Relaxed structures: P63/mmc NiAs(10-10) on Fddd RuGa2(111)

4 cells of NiAs(10-10) on 3 of RuGa2(111), with [1-21-3] along [01-1]; the film is strained by −1.7% and −4.2% in the plane and +3.0% along its normal. The learned potential PET-MAD placed the film on the substrate, for up to three pairs of terminations. DFT then relaxed up to 6 Å on each side of the interface, with the rest of the substrate held and the rest of the film rigid, and the same atoms of each slab alone.

The strained slab of P63/mmc NiAs(10-10) alone (32 As and 32 Ni atoms), relaxed in r2SCAN+rVV10:
64
Lattice="-3.5316 4.7906 0 -10.6012 -4.7906 0 0 0 25.6" pbc="T T F"
As -9.334 -3 7.019
As -9.332 1.791 7.019
As -5.799 1.791 7.019
As -2.266 1.791 7.019
Ni -11.099 -1.824 8.121
Ni -7.566 -1.824 8.121
Ni -11.1 0.616 8.122
Ni -7.567 0.616 8.122
Ni -4.034 0.616 8.122
Ni -0.5 0.616 8.122
Ni -7.565 2.967 8.121
Ni -4.031 2.967 8.121
As -12.866 -0.604 9.029
As -9.333 -0.604 9.029
As -5.8 -0.604 9.029
As -2.267 -0.604 9.029
As -11.1 -2.999 10.169
As -7.567 -2.999 10.169
As -7.565 1.792 10.169
As -4.032 1.792 10.169
Ni -9.336 -4.2 11.21
Ni -9.33 -1.798 11.21
Ni -5.797 -1.798 11.21
Ni -9.335 0.591 11.21
Ni -5.801 0.591 11.21
Ni -2.268 0.591 11.21
Ni -5.795 2.993 11.21
Ni -2.262 2.993 11.21
As -11.099 -0.603 12.295
As -7.566 -0.603 12.295
As -4.033 -0.603 12.295
As -4.031 4.188 12.295
As -9.333 -2.998 13.302
As -9.332 1.792 13.302
As -5.799 1.792 13.302
As -2.265 1.792 13.302
Ni -11.1 -1.804 14.385
Ni -7.567 -1.804 14.385
Ni -4.034 -1.804 14.385
Ni -11.097 0.598 14.384
Ni -7.564 0.598 14.384
Ni -4.031 0.598 14.384
Ni -0.498 0.598 14.384
Ni -4.032 2.986 14.385
As -12.866 -0.603 15.426
As -9.332 -0.603 15.426
As -5.799 -0.603 15.426
As -2.266 -0.603 15.426
As -11.101 -3.001 16.547
As -7.568 -3.001 16.547
As -7.566 1.79 16.547
As -4.033 1.79 16.547
Ni -9.335 -1.782 17.447
Ni -5.802 -1.782 17.447
Ni -5.801 3.009 17.447
Ni -2.267 3.009 17.447
Ni -12.864 0.569 17.452
Ni -9.331 0.569 17.452
Ni -5.798 0.569 17.452
Ni -2.265 0.569 17.452
As -11.099 -0.607 18.544
As -7.565 -0.607 18.544
As -4.032 -0.607 18.544
As -4.031 4.184 18.544
